Relaxed crystal structures

Li2Fe3WO8 (C2), relaxed in r2SCAN+U:
{"group": "C2", "cell": {"a": 12.063, "b": 12.074, "c": 8.466, "beta": 90.6}, "sites": [["Li", "4c", 0.1222, -0.0008, 0.3827], ["Li", "4c", 0.126, 0.5, 0.3695], ["Li", "4c", 0.1243, 0.7492, 0.1284], ["Li", "4c", 0.1261, 0.2505, 0.1241], ["Fe", "2a", 0, 0.5113, 0], ["Fe", "2b", 0, 0.241, 0.5], ["Fe", "4c", 0.1316, 0.6304, 0.7566], ["Fe", "4c", 0.1267, 0.1223, 0.7439], ["Fe", "4c", 0.1349, 0.8732, 0.7423], ["Fe", "4c", 0.2446, 0.5099, 0.0043], ["Fe", "4c", 0.2456, 0.25, 0.4917], ["W", "2a", 0, 0.9936, 0], ["W", "2b", 0, 0.7424, 0.5], ["W", "4c", 0.1255, 0.3765, 0.75], ["O", "4c", 0.0047, 0.7604, 0.7261], ["O", "4c", 0.0043, 0.0056, 0.7747], ["O", "4c", 0.015, 0.4922, 0.7613], ["O", "4c", 0.0141, 0.2585, 0.7451], ["O", "4c", 0.1136, 0.6376, 0.4954], ["O", "4c", 0.1153, 0.8632, 0.5127], ["O", "4c", 0.115, 0.8885, 0.9919], ["O", "4c", 0.1187, 0.1086, 0.9934], ["O", "4c", 0.1189, 0.373, 0.5269], ["O", "4c", 0.1185, 0.1348, 0.519], ["O", "4c", 0.1249, 0.3851, 0.9807], ["O", "4c", 0.1237, 0.6117, 1.0017], ["O", "4c", 0.2307, 0.2563, 0.7509], ["O", "4c", 0.2341, -0.0003, 0.764], ["O", "4c", 0.2384, 0.752, 0.744], ["O", "4c", 0.2397, 0.4855, 0.7611]]}

Mn13Fe11O32 (P-1), relaxed in r2SCAN+U:
{"group": "P-1", "cell": {"a": 6.02, "b": 6.053, "c": 20.071, "alpha": 89.68, "beta": 81.02, "gamma": 60.03}, "sites": [["Mn", "1a", 0, 0, 0], ["Mn", "2i", 0.168, 0.4094, 0.2197], ["Mn", "2i", 0.1917, 0.8906, 0.7185], ["Mn", "2i", 0.2498, 0.1374, 0.3758], ["Mn", "2i", 0.2965, 0.3482, 0.0304], ["Mn", "2i", 0.3114, 0.8383, 0.5323], ["Mn", "2i", 0.5117, 0.2412, 0.7499], ["Fe", "1g", 0, 0.5, 0.5], ["Fe", "2i", 0.2465, 0.6368, 0.3757], ["Fe", "2i", 0.2314, 0.874, 0.1251], ["Fe", "2i", 0.2535, 0.3569, 0.6245], ["Fe", "2i", 0.2727, 0.1168, 0.8747], ["Fe", "2i", 0.2777, 0.6208, 0.8747], ["O", "2i", 0.097, 0.6741, 0.5686], ["O", "2i", 0.0895, 0.1735, 0.0648], ["O", "2i", 0.0886, 0.7298, 0.063], ["O", "2i", 0.103, 0.4812, 0.3199], ["O", "2i", 0.1089, 0.2128, 0.5626], ["O", "2i", 0.1368, 0.937, 0.8202], ["O", "2i", 0.1773, 0.4158, 0.815], ["O", "2i", 0.1569, 0.9428, 0.3168], ["O", "2i", 0.3435, 0.3294, 0.4334], ["O", "2i", 0.3769, 0.8184, 0.9306], ["O", "2i", 0.3962, 0.3047, 0.9289], ["O", "2i", 0.367, 0.5786, 0.1814], ["O", "2i", 0.3744, 0.0278, 0.1877], ["O", "2i", 0.3978, 0.5088, 0.6878], ["O", "2i", 0.3902, 0.7894, 0.4313], ["O", "2i", 0.4056, 0.0465, 0.6777]]}

Ba4Y2Fe2O11 (Pmc21), relaxed in r2SCAN+U:
{"group": "Pmc2_1", "cell": {"a": 8.117, "b": 12.127, "c": 6.06}, "sites": [["Ba", "4c", 0.2276, 0.1071, 0], ["Ba", "4c", 0.2378, 0.3685, 0.4735], ["Y", "2a", 0, 0.3738, 0.9747], ["Y", "2b", 0.5, 0.1253, 0.502], ["Fe", "2a", 0, 0.1379, 0.485], ["Fe", "2b", 0.5, 0.3408, 0.9761], ["O", "2a", 0, 0.0199, 0.2951], ["O", "2a", 0, 0.2364, 0.729], ["O", "2a", 0, 0.2534, 0.2499], ["O", "2a", 0, 0.4873, 0.698], ["O", "2b", 0.5, 0.0198, 0.7909], ["O", "2b", 0.5, 0.2529, 0.2154], ["O", "2b", 0.5, 0.2912, 0.6982], ["O", "4c", 0.2276, 0.1286, 0.5083], ["O", "4c", 0.2929, 0.3939, 0.9911]]}

Rb17Fe5O16 (Cm), relaxed in r2SCAN+U:
{"group": "Cm", "cell": {"a": 6.998, "b": 36.743, "c": 7.012, "beta": 119.43}, "sites": [["Rb", "2a", 0, 0, 0], ["Rb", "4b", -0.001, 0.1665, 0.0225], ["Rb", "4b", 0.0361, 0.4536, 0.4119], ["Rb", "4b", 0.0392, 0.3608, 0.4295], ["Rb", "4b", 0.0481, 0.2657, 0.4211], ["Rb", "4b", 0.4415, 0.2265, 0.88], ["Rb", "4b", 0.4555, 0.1369, 0.886], ["Rb", "4b", 0.458, 0.0455, 0.8731], ["Rb", "4b", 0.495, 0.4169, 0.2881], ["Fe", "2a", 0.9973, 0, 0.496], ["Fe", "4b", 0.4959, 0.3225, 0.5046], ["Fe", "4b", 0.4964, 0.4115, 0.7923], ["O", "2a", 0.2545, 0, 0.4768], ["O", "2a", 0.7422, 0, 0.222], ["O", "4b", -0.0013, 0.1281, 0.6139], ["O", "4b", 0.2393, 0.3159, 0.2316], ["O", "4b", 0.2399, 0.4085, 0.8127], ["O", "4b", 0.251, 0.0914, 0.0669], ["O", "4b", 0.2556, 0.1858, 0.49], ["O", "4b", 0.4923, 0.2887, 0.7069], ["O", "4b", 0.4971, 0.4571, 0.6542]]}

Na17Fe5O16 (Cm), relaxed in r2SCAN+U:
{"group": "Cm", "cell": {"a": 5.982, "b": 34.409, "c": 6.015, "beta": 119.67}, "sites": [["Na", "2a", 0, 0, 0], ["Na", "4b", 1.0038, 0.1799, 0.0196], ["Na", "4b", 0.042, 0.4545, 0.4164], ["Na", "4b", 0.0395, 0.3627, 0.4732], ["Na", "4b", 0.0636, 0.2706, 0.4277], ["Na", "4b", 0.443, 0.2233, 0.8476], ["Na", "4b", 0.4574, 0.1359, 0.9397], ["Na", "4b", 0.4563, 0.0451, 0.8738], ["Na", "4b", 0.5007, 0.409, 0.3245], ["Fe", "2a", 0.999, 0, 0.4828], ["Fe", "4b", 0.497, 0.3184, 0.4926], ["Fe", "4b", 0.4982, 0.4094, 0.8446], ["O", "2a", 0.3039, 0, 0.4748], ["O", "2a", 0.6972, 0, 0.171], ["O", "4b", 1.001, 0.1314, 0.6359], ["O", "4b", 0.1965, 0.3133, 0.1793], ["O", "4b", 0.1977, 0.4061, 0.8595], ["O", "4b", 0.2972, 0.0937, 0.1587], ["O", "4b", 0.29, 0.1874, 0.4608], ["O", "4b", 0.5055, 0.2803, 0.7189], ["O", "4b", 0.4986, 0.4563, 0.6754]]}

Fe7Si4O16 (P21/c), relaxed in r2SCAN+U:
{"group": "P2_1/c", "cell": {"a": 11.859, "b": 4.844, "c": 10.32, "beta": 90.85}, "sites": [["Fe", "2a", 0, 0, 0], ["Fe", "4e", 0.1262, 0.0182, 0.2807], ["Fe", "4e", 0.2648, 0.5026, 0.5047], ["Fe", "4e", 0.3809, 0.501, 0.2271], ["Si", "4e", 0.1299, 0.5687, 0.0976], ["Si", "4e", 0.3795, 0.0611, 0.4034], ["O", "4e", 0.0215, 0.7094, 0.1682], ["O", "4e", 0.129, 0.2333, 0.0913], ["O", "4e", 0.1289, 0.7102, 0.9529], ["O", "4e", 0.2408, 0.7099, 0.1692], ["O", "4e", 0.2731, 0.2262, 0.3306], ["O", "4e", 0.371, 0.7302, 0.3932], ["O", "4e", 0.3737, 0.1724, 0.5526], ["O", "4e", 0.4815, 0.1987, 0.3198]]}

Fe5SiO8 (P21/c), relaxed in r2SCAN+U:
{"group": "P2_1/c", "cell": {"a": 5.932, "b": 8.352, "c": 11.932, "beta": 90.43}, "sites": [["Fe", "4e", 0.0033, 0.0034, 0.1245], ["Fe", "4e", 0.2495, 0.7502, 0.2472], ["Fe", "4e", 0.2504, 0.7179, 1.0006], ["Fe", "4e", 0.2468, 0.1341, 0.3727], ["Fe", "4e", 0.4887, 0.504, 0.6253], ["Si", "4e", 0.2528, 0.133, 0.6338], ["O", "4e", 0.0086, 0.7386, 0.6259], ["O", "4e", 0.0225, 0.2441, 0.6301], ["O", "4e", 0.252, 0.0254, 0.518], ["O", "4e", 0.2579, 0.0121, 0.7433], ["O", "4e", 0.2608, 0.4991, 0.7472], ["O", "4e", 0.2695, 0.5296, 0.4924], ["O", "4e", 0.4803, 0.2479, 0.6313], ["O", "4e", 0.4985, 0.7383, 0.6254]]}
